Relaxed structures: amorphous Ge14Ga11Se75

A learned potential made each cell by melting and quenching, and DFT then relaxed it at 0 K.

A cell of the glass, with its volume free (Ga10Ge14Se73), relaxed in r2SCAN+rVV10:
97
Lattice="14.2364 0 0 0 14.2364 0 0 0 14.2364" pbc="T T T"
Ge 10.787 8.78 0.046
Ga 0.052 9.678 0.031
Ga 13.753 2.435 0.306
Se 9.436 2.991 0.316
Se 4.303 13.13 0.425
Se 7.919 13.441 0.369
Ge 11.113 4.628 0.615
Se 9.633 6.642 0.608
Se 6.515 9.765 0.745
Se 12.321 0.63 1.061
Se 6.038 2.625 1.287
Ga 5.915 0.267 1.655
Se 3.73 2.547 1.676
Se 3.65 7.574 1.676
Se 10.479 10.277 1.814
Se 4.421 9.788 1.905
Ge 10.724 2.012 2.102
Ge 0.021 11.878 2.248
Se 0.612 3.367 2.357
Se 0.151 9.501 2.627
Se 11.785 4.076 2.852
Se 2.237 12.513 2.968
Se 0.972 1.208 3.144
Ge 9.456 6.834 3.088
Ga 12.042 9.268 3.301
Se 8.35 4.713 3.373
Se 7.616 8.185 3.605
Se 9.423 0.924 3.669
Se 12.59 12.869 3.689
Se 6.457 11.885 3.84
Ge 3.652 7.105 4.027
Se 5.681 14.114 4.008
Se 11.507 7.162 4.231
Se 1.365 6.579 4.366
Ga 7.051 6.166 4.807
Se 2.42 1.567 4.946
Se 4.822 5.203 4.889
Ga 8.955 2.869 5.063
Se 4.457 9.043 5.14
Se 11.773 11.09 5.087
Se 8.318 11.807 5.18
Se 1.838 11.866 5.176
Se 6.888 2.601 6.139
Se 10.777 3.847 6.188
Se 14.117 3.911 6.185
Ge 1.52 13.985 6.275
Se 1.522 5.568 6.542
Se 0.17 8.883 6.555
Se 13.461 0.159 6.794
Se 7.593 6.464 7.11
Se 13.034 10.734 7.082
Se 3.708 8.139 7.233
Se 7.245 11.026 7.204
Se 10.122 0.215 7.317
Ga 5.137 6.212 7.304
Ga 7.214 4.083 8.004
Ga 10.326 2.479 8.089
Se 3.036 13.814 8.097
Se 3.315 11.414 8.189
Ga 13.533 4.377 8.505
Se 12.233 6.356 8.728
Ge 14.012 7.862 8.71
Se 8.968 11.156 8.728
Se 5.015 4.53 8.902
Ge 13.943 0.989 8.981
Se 6.83 0.215 9.121
Se 1.84 2.057 9.115
Ge 9.023 13.543 9.167
Se 12.3 2.591 9.638
Se 8.838 3.473 9.629
Se 1.378 4.321 9.69
Se 1.877 7.327 9.754
Se 13.437 9.651 10.208
Se 11.962 12.41 10.425
Se 3.077 11.026 10.491
Se 7.674 6.947 10.735
Se 13.941 13.602 10.717
Ge 1.448 9.359 10.945
Se 9.774 7.881 11.049
Se 10.182 13.752 11.262
Ge 6.166 13.86 11.278
Se 3.934 0.405 11.369
Se 6.398 11.54 11.627
Se 4.42 2.682 11.839
Se 7.447 5.136 12.237
Se 4.105 5.871 12.358
Se 9.493 9.706 12.541
Se 7.666 0.742 12.799
Se 1.136 1.37 13.178
Se 2.118 9.1 13.207
Se 12.89 4.378 13.374
Se 2.248 5.216 13.589
Ge 2.871 2.884 13.65
Se 12.838 7.909 13.664
Se 6.001 6.042 13.829
Ge 6.108 11.847 13.932
Se 13.815 12.014 14.186

A cell of the glass, with its volume free (Ga12Ge14Se76), relaxed in r2SCAN+rVV10:
102
Lattice="14.5593 0 0 0 14.5593 0 0 0 14.5593" pbc="T T T"
Ge 13.066 0.76 -0.001
Ga 5.222 4.093 0.203
Se 14.228 5.02 0.323
Ge 0.63 12.71 0.35
Ge 10.365 6.442 0.366
Ga 4.142 13.408 0.364
Se 13.626 10.966 0.849
Se 6.494 12.554 0.755
Se 3.005 7.176 0.893
Se 11.705 2.395 1.017
Se 9.809 10.889 0.992
Se 2.608 11.649 1.002
Ge 1.892 5.073 1.111
Ge 11.663 12.298 1.108
Se 12.109 7.519 1.491
Se 0.109 0.063 1.623
Se 8.937 4.995 1.594
Ge 6.065 1.342 1.821
Se 3.839 0.638 1.9
Se 7.577 14.094 2.19
Se 1.563 8.379 2.297
Ga 10.691 9.204 2.401
Se 5.299 4.906 2.501
Ge 11.407 1.111 3.014
Se 11.508 13.332 3.268
Se 8.699 8.212 3.435
Se 1.597 4.671 3.469
Se 6.171 3.029 3.577
Ge 9.405 5.887 3.741
Se 5.043 8.917 3.832
Se 9.455 1.927 4.018
Se 12.192 10.069 4.129
Ge 1.904 6.942 4.152
Se 3.827 10.89 4.158
Se 13.16 2.152 4.289
Se 11.589 5.576 4.455
Se 7.605 11.501 4.791
Ga 11.044 3.365 5.173
Se 4.036 7.34 5.223
Se 7.931 4.982 5.386
Ga 8.612 9.475 5.532
Se 0.666 9.881 5.705
Se 0.222 7.585 5.761
Se 4.007 2.058 5.999
Se 1.1 14.141 5.955
Se 11.023 10.233 6.109
Se 4.194 11.488 6.389
Ga 13.03 1.689 6.709
Se 10.299 12.862 6.72
Se 0.469 3.238 6.869
Ge 7.864 12.462 6.905
Se 6.778 0.032 6.994
Se 8.885 6.303 7.083
Ge 2.009 1.396 7.172
Se 7.525 8.197 7.213
Se 13.73 14.044 7.309
Ge 2.367 10.285 7.379
Se 11.104 2.793 7.471
Se 5.108 3.317 7.622
Se 3.098 8.231 8.342
Se 13.618 6.308 8.533
Se 7.391 11.24 8.83
Se 5.301 14.219 8.766
Se 10.939 9.21 8.899
Se 10.931 13.09 8.916
Se 7.867 2.491 9.009
Ga 0.331 4.271 9.095
Se 1.369 11.612 9.117
Se 2.192 1.068 9.469
Se 5.853 5.944 9.497
Ga 3.605 2.999 9.62
Ga 9.646 11.152 9.621
Se 2.402 5.014 9.893
Se 12.019 5.305 9.967
Se 9.625 7.752 10.235
Ga 6.569 0.931 10.388
Se 13.138 3.237 10.452
Se 6.154 8.013 10.527
Se 2.103 8.531 10.469
Se 8.655 3.779 10.791
Se 2.69 10.786 10.903
Ga 6.43 4.519 11.402
Se 5.018 2.526 11.512
Se 8.108 14.356 11.801
Se 9.683 11.174 12.02
Ge 12.689 6.29 12.159
Se 4.45 7.703 12.162
Ge 10.252 8.882 12.247
Se 12.605 8.622 12.428
Se 6.88 10.473 12.5
Se 4.214 13.546 12.53
Se 0.443 13.365 12.566
Se 14.507 1.11 12.676
Se 0.355 5.629 12.674
Ga 6.492 12.945 12.77
Se 11.13 4.902 13.287
Se 4.673 9.719 13.313
Se 6.213 5.851 13.407
Se 11.454 13.727 13.833
Se 8.854 7.956 13.901
Se 2.952 3.589 14.219
Se 6.824 2.357 14.438

A cell of the glass, with its volume free (Ga10Ge14Se74), relaxed in r2SCAN+rVV10:
98
Lattice="14.209 0 0 0 14.209 0 0 0 14.209" pbc="T T T"
Se 2.223 2.95 0.466
Se 12.176 4.482 0.622
Se 6.466 1.48 0.761
Se 8.24 5.048 0.788
Se 10.401 8.065 1.409
Se 3.216 6.181 1.64
Ga 5.024 7.684 1.625
Se 6.527 12.366 1.735
Se 11.475 12.625 1.979
Ge 11.763 6.259 2.111
Se 9.721 2.087 2.183
Se 13.619 1.576 2.377
Se 13.889 7.164 2.615
Se 4.3 9.707 2.691
Ge 11.499 0.628 2.91
Se 6.983 7.199 2.936
Se 8.002 11.02 2.858
Ga 7.391 1.387 2.96
Se 3.808 1.139 3.209
Se 0.378 4.981 3.249
Se 0.926 12.459 3.321
Se 10.506 9.212 3.501
Ge 6.418 9.353 3.628
Se 12.938 11.651 3.644
Se 6.742 3.67 3.816
Se 4.365 3.245 4.005
Se 10.838 5.435 4.16
Se 0.184 2.024 4.544
Se 7.064 14.108 4.764
Se 1.991 5.525 4.866
Ge 11.206 7.563 5.092
Ge 1.173 14.096 5.059
Se 10.987 0.514 5.203
Se 3.564 14.01 5.16
Se 8.357 3.268 5.773
Se 13.402 8.159 5.824
Ge 12.273 12.848 5.825
Se 4.962 5.795 5.936
Se 6.586 9.647 5.96
Ga 7.216 1.254 6.744
Se 1 5.212 6.947
Ge 5.236 7.943 6.883
Se 10.735 11.522 6.994
Se 0.088 13.152 6.977
Se 10.047 7.866 7.138
Se 2.975 10.828 7.09
Se 1.673 2.913 7.308
Se 8.199 4.959 7.309
Se 2.986 8.535 7.447
Se 11.722 4.143 7.572
Se 5.177 2.294 7.651
Se 6.268 12.466 7.812
Ga 5.854 4.636 7.893
Ge 12.222 8.433 7.882
Se 8.944 0.705 8.312
Se 12.45 2.063 8.319
Se 12.189 10.707 8.669
Se 6.541 7.761 8.852
Ge 4.216 11.841 8.87
Se 2.949 13.841 8.971
Se 0.388 2.502 9.222
Ge 7.522 13.491 9.536
Se 11.345 5.348 9.576
Se 13.028 6.988 9.609
Ga 4.566 1.253 9.84
Se 5.356 5.965 9.831
Se 11.579 13.744 10.397
Se 0.463 10.095 10.536
Se 8.451 11.5 10.509
Se 4.518 10.658 10.843
Se 1.032 12.39 10.863
Se 3.039 2.681 10.953
Se 6.301 0.368 11.216
Se 8.184 6.22 11.262
Ge 10.34 12.239 11.694
Se 2.123 6.106 12.044
Ga 11.276 1.102 12.171
Se 9.472 2.77 12.231
Se 10.274 6.729 12.283
Ga 3.027 11.858 12.327
Se 13.383 2.163 12.466
Se 5.226 4.273 12.731
Se 11.068 10.18 12.685
Ge 0.569 9.356 12.829
Se 0.364 0.199 12.898
Ga 2.591 1.363 12.904
Se 0.194 7.005 13.036
Ge 6.896 5.856 13.244
Se 5.701 8.002 13.472
Ga 10.169 4.754 13.596
Se 6.85 11.604 13.625
Se 3.772 13.667 13.681
Se 10.119 13.722 13.734
Se 7.652 9.506 13.787
Ge 3.215 4.937 13.869
Se 13.037 10.639 13.895
Se 2.42 10.168 13.967
Ga 8.656 1.511 14.156

A cell of the glass, with its volume free (Ga12Ge14Se76), relaxed in r2SCAN+rVV10:
102
Lattice="14.464 0 0 0 14.464 0 0 0 14.464" pbc="T T T"
Se 11.488 9.498 0.141
Se 12.39 13.354 0.251
Ge 3.239 6.704 0.617
Se 2.053 4.657 1.103
Se 6.15 10.137 1.114
Se 11.874 5.703 1.239
Se 11.021 1.93 1.355
Se 7.32 3.638 1.434
Ge 5.798 12.474 1.423
Ga 8.085 6.109 1.535
Se 3.962 3.416 1.624
Ge 8.387 10.815 1.599
Se 13.798 10.492 2.04
Ge 2.064 12.95 1.989
Se 7.925 13.06 2.271
Se 0.778 0.409 2.492
Ge 9.421 3.171 2.54
Se 3.634 7.864 2.704
Se 10.149 5.512 2.875
Se 1.463 10.877 3.01
Se 4.206 13.316 2.957
Se 9.608 9.565 3.151
Se 6.678 6.759 3.303
Ge 11.382 1.227 3.629
Ge 4.006 3.934 3.944
Se 12.392 8.357 3.999
Se 11.977 13.456 4.053
Se 2.973 6.197 4.189
Se 0.082 7.408 4.165
Se 13.132 2.721 4.281
Ga 7.877 8.491 4.425
Se 9.259 1.883 4.529
Ge 14.259 14.103 4.513
Se 6.008 3.306 5.004
Se 2.396 2.778 5.185
Se 6.182 9.998 5.274
Se 0.982 12.347 5.587
Se 14.018 1.434 6.047
Ga 11.496 8.269 6.208
Se 9.14 7.628 6.396
Ga 4.359 2.301 6.487
Ga 0.259 7.332 6.558
Se 3.34 9.654 6.632
Se 4.896 14.403 6.557
Se 7.572 11.305 6.654
Se 2.115 5.856 7.048
Se 5.912 6.485 6.975
Se 11.207 10.65 7.062
Se 1.003 9.522 7.477
Se 9.289 13.911 7.569
Se 12.705 6.936 7.7
Ga 3.903 7.396 7.722
Ga 8.967 9.683 7.732
Se 1.044 13.454 7.742
Se 8.079 3.822 7.757
Ge 3.396 13.461 8.049
Se 11.497 14.433 8.07
Se 4.247 11.135 8.342
Ge 6.111 4.823 8.659
Se 4.334 3.189 8.811
Se 12.613 10.603 8.973
Se 7.929 0.444 9.281
Se 0.745 3.057 9.362
Se 8.839 2.544 9.572
Se 2.173 5.097 9.574
Ge 12.073 12.829 9.747
Ga 1.649 8.716 9.762
Se 13.095 3.693 9.994
Se 3.853 7.902 10.015
Se 8.907 9.361 10.115
Se 9.814 7.179 10.235
Se 0.318 6.703 10.254
Se 3.609 13.877 10.362
Se 6.549 5.782 10.743
Ga 3.179 11.548 10.771
Se 13.938 13.733 10.922
Se 1.001 10.637 10.967
Se 6.611 11.524 11.178
Se 10.315 12.704 11.34
Se 11.613 7.3 11.696
Se 10.46 0.524 11.952
Se 2.626 4.441 12.118
Se 4.804 10.532 12.196
Ge 12.988 3.715 12.41
Ga 5.038 4.886 12.365
Ga 1.287 6.417 12.489
Se 10.639 3.75 12.561
Ge 12.694 0.156 12.743
Se 7.224 13.337 12.739
Se 5.524 2.562 12.859
Se 13.093 10.06 12.972
Se 14.078 1.932 13.475
Se 7.677 2.865 13.612
Se 13.836 5.566 13.644
Ga 10.647 5.985 13.586
Se 2.018 8.25 13.768
Se 8.546 7.022 13.914
Se 5.296 13.726 13.906
Se 9.586 10.804 14.002
Se 1.818 12.503 14.116
Se 5.394 6.404 14.197
Ge 14.047 11.698 14.452

A cell of the glass, with its volume free (Ga10Ge14Se74), relaxed in r2SCAN+rVV10:
98
Lattice="14.2085 0 0 0 14.2085 0 0 0 14.2085" pbc="T T T"
Ga 3.563 5.392 0.057
Se 5.927 11.412 0.126
Se 9.47 10.429 0.163
Se 5.08 3.688 0.929
Ga 2.376 11.933 0.895
Se 9.745 0.13 1.034
Ge 1.604 8.336 1.023
Se 7.471 0.668 1.187
Se 9.871 3.874 1.161
Ga 8.958 6.045 1.324
Ge 12.626 6.883 1.684
Se 13.638 8.999 1.719
Se 0.396 13.084 1.737
Se 2.089 6.187 1.837
Se 3.109 9.869 1.903
Se 4.06 13.46 1.857
Se 1.814 2.52 2.12
Se 6.718 6.362 2.27
Se 10.475 7.615 2.31
Se 7.026 8.67 2.64
Ge 2.069 0.231 2.655
Se 12.535 1.906 2.816
Se 10.434 12.809 2.763
Se 3.874 3.316 2.934
Se 13.667 5.329 3.203
Ge 10.776 3.454 3.278
Se 7.148 12.087 3.889
Ge 11.059 0.522 4.04
Se 5.021 11.232 4.369
Se 9.276 2.01 4.483
Se 3.839 7.537 4.463
Se 11.809 5.127 4.672
Ge 5.77 8.981 4.666
Se 12.824 11.897 4.802
Se 1.82 13.969 4.968
Se 8.813 5.461 5.351
Se 9.114 7.884 5.404
Se 2.122 3.778 5.671
Se 7.708 13.434 5.754
Se 1.736 10.537 5.88
Se 12.236 14.014 5.989
Se 12.786 2.47 6.169
Se 5.591 5.555 6.189
Se 12.024 10.227 6.226
Ge 2.447 1.545 6.322
Ge 2.551 8.325 6.299
Se 0.441 7.229 6.535
Se 7.303 8.691 6.54
Se 4.836 1.635 6.921
Se 9.329 12.373 7.002
Ga 4.063 4.01 7.148
Ge 14.146 9.522 7.075
Se 7.653 5.129 7.324
Se 11.51 7.718 8.141
Se 4.798 10.225 8.104
Se 13.165 2.966 8.345
Se 3.251 12.024 8.265
Se 1.573 0.845 8.408
Se 3.642 8.215 8.415
Se 7.991 11.551 8.796
Ga 3.847 1.132 9.137
Se 9.192 1.825 9.07
Se 3.261 4.495 9.336
Se 9.488 8.143 9.266
Ga 11.515 1.512 9.416
Se 0.193 9.981 9.388
Se 12.36 13.462 9.461
Ge 13.022 8.154 10
Se 9.598 10.387 9.993
Se 4.393 13.166 10.099
Se 0.004 6.094 10.214
Se 6.489 5.444 10.354
Se 6.473 7.786 10.37
Se 4.488 2.882 10.585
Se 10.597 5.03 10.584
Ga 9.228 1.529 11.414
Ge 8.478 4.972 11.629
Ge 13.033 14.064 11.649
Se 4.574 8.13 11.769
Se 0.955 0.939 11.884
Se 11.693 1.886 11.934
Se 11.899 8.846 11.92
Se 8.355 13.4 11.902
Ga 2.834 13.62 12.055
Ga 11.12 6.626 12.304
Ge 0.645 6.183 12.491
Se 7.894 2.997 12.747
Se 2.121 4.397 12.652
Se 1.511 8.344 12.828
Se 2.283 11.489 12.776
Se 4.752 0.814 12.852
Se 8.834 6.831 13.173
Se 7.471 10.137 13.176
Se 12.438 12.377 13.182
Ga 10.085 12.517 13.401
Ge 6.518 13.603 13.576
Se 5.287 7.002 13.694
Se 12.791 5.553 13.814

A cell of the glass, with its volume free (Ga12Ge14Se76), relaxed in r2SCAN+rVV10:
102
Lattice="14.4172 0 0 0 14.4172 0 0 0 14.4172" pbc="T T T"
Se 8.772 2.439 0.237
Se 11.85 4.755 0.237
Se 12.33 8.496 0.302
Se 5.545 9.18 0.307
Se 9.861 11.552 0.264
Se 4.656 1.653 0.488
Se 1.144 6.26 0.636
Se 1.784 9.711 0.703
Se 12.081 0.662 0.881
Ge 14.187 4.356 1.007
Se 1.865 13.91 1.285
Ge 0.012 8.218 1.39
Se 7.612 9.191 1.491
Ge 1.427 11.661 2.027
Se 6.214 0.994 2.095
Se 3.092 3.639 2.632
Se 13.568 11.551 2.656
Se 6.58 5.264 2.957
Se 3.934 7.367 3.035
Se 8.671 12.506 3.041
Se 13.454 3.722 3.106
Se 6.967 10.852 3.099
Se 10.406 6.268 3.291
Se 13.731 7.818 3.656
Se 9.209 8.218 3.723
Se 7.837 3.398 3.803
Se 4.774 0.79 4.016
Ga 4.244 5.167 3.975
Se 2.715 11.85 4.014
Ga 1.226 3.339 4.088
Ge 14.054 10.054 4.407
Se 1.561 1.012 4.57
Ga 7.156 7.099 4.576
Se 5.261 8.555 4.571
Se 10.135 11.446 4.587
Ge 9.371 4.805 4.91
Se 1.953 9.863 4.966
Se 12.58 13.983 4.961
Se 9.13 0.724 5.348
Se 5.513 13.351 5.266
Se 11.302 3.832 5.857
Se 0.819 4.916 5.867
Ge 14.322 0.548 6.115
Ga 10.597 13.247 6.094
Se 4.735 5.003 6.281
Se 12.824 10.675 6.372
Se 8.142 6.026 6.483
Ga 7.138 0.043 6.566
Se 10.755 7.602 6.804
Ge 10.194 2.122 7.03
Ge 2.642 4.631 7.301
Se 12.855 8.535 7.358
Se 13.697 2.547 7.526
Se 7.438 9.227 7.542
Se 6.473 2.07 7.774
Se 4.517 10.979 7.896
Se 0.753 13.658 7.9
Se 3.07 2.395 8.015
Se 9.6 9.04 8.328
Se 11.866 1.119 8.418
Se 3.886 8.746 8.393
Se 7.703 12.944 8.458
Se 10.116 13.234 8.483
Se 8.592 2.679 8.685
Ge 1.108 1.384 8.871
Se 2.2 6.131 9.07
Ga 6.024 7.986 9.138
Se 5.94 5.532 9.461
Ga 6.391 0.369 9.727
Se 4.098 14.236 9.779
Se 9.659 5.418 9.979
Ga 3.913 11.891 9.994
Ga 3.83 5.524 10.749
Se 1.586 11.741 10.653
Se 13.301 9.311 10.828
Se 0.46 1.252 11.067
Se 1.196 9.452 11.056
Ga 7.672 5.925 11.153
Se 7.33 8.436 11.204
Se 14.408 5.292 11.33
Se 6.929 1.834 11.489
Se 10.952 6.69 11.475
Se 11.46 2.676 11.766
Se 3.615 3.47 11.878
Se 10.242 14.131 11.924
Se 7.042 12.055 11.968
Ga 1.257 3.366 12.067
Se 4.933 11.064 12.052
Ge 12.296 4.861 12.197
Se 3.633 7.38 12.33
Se 10.11 10.377 12.644
Ge 12.469 10.081 12.939
Ga 8.357 0.738 13.005
Ge 5.864 7.573 12.962
Se 4.537 0.076 13.13
Se 13.395 12.225 13.395
Se 2.251 13.775 13.414
Se 7.085 5.616 13.456
Ge 11.325 13.329 13.865
Se 7.013 13.249 14.007
Ge 11.048 2.468 14.095
Se 0.69 2.567 14.283
